Relaxed crystal structures

BiCuS2 (Cmc21), relaxed in r2SCAN:
{"group": "Cmc2_1", "cell": {"a": 3.907, "b": 14.793, "c": 6.177}, "sites": [["Bi", "4a", 0, 0.8253, 0.232], ["Cu", "4a", 0, 0.4156, 0.7658], ["S", "4a", 0, 0.8421, 0.6529], ["S", "4a", 0, 0.4395, 0.1301]]}

Cu2TeS3 (Cc), relaxed in r2SCAN:
{"group": "Cc", "cell": {"a": 6.411, "b": 10.98, "c": 7.231, "beta": 108.07}, "sites": [["Cu", "4a", 0.922, 0.0586, 0.868], ["Cu", "4a", 0.9633, 0.7396, 0.8799], ["Te", "4a", 0.9367, 0.3691, 0.8434], ["S", "4a", 0.7873, 0.558, 0.9082], ["S", "4a", 0.831, 0.2189, 0.0465], ["S", "4a", 0.3234, 0.3977, 0.0271]]}

Rb2Cu2ZrS4 (C2/m), relaxed in r2SCAN:
{"group": "C2/m", "cell": {"a": 14.02, "b": 3.834, "c": 7.738, "beta": 108.23}, "sites": [["Zr", "2a", 0, 0, 0], ["Cu", "4i", 0.3216, 0, 0.0141], ["Rb", "4i", 0.8632, 0, 0.4392], ["S", "4i", 0.1929, 0, 0.1655], ["S", "4i", 0.4812, 0, 0.218]]}

BiCuS2 (P3m1), relaxed in r2SCAN:
{"group": "P3m1", "cell": {"a": 3.958, "c": 6.362}, "sites": [["Bi", "1a", 0, 0, 0], ["S", "1b", "1/3", "2/3", 0.2384], ["Cu", "1b", "1/3", "2/3", 0.5968], ["S", "1c", "2/3", "1/3", 0.7035]]}
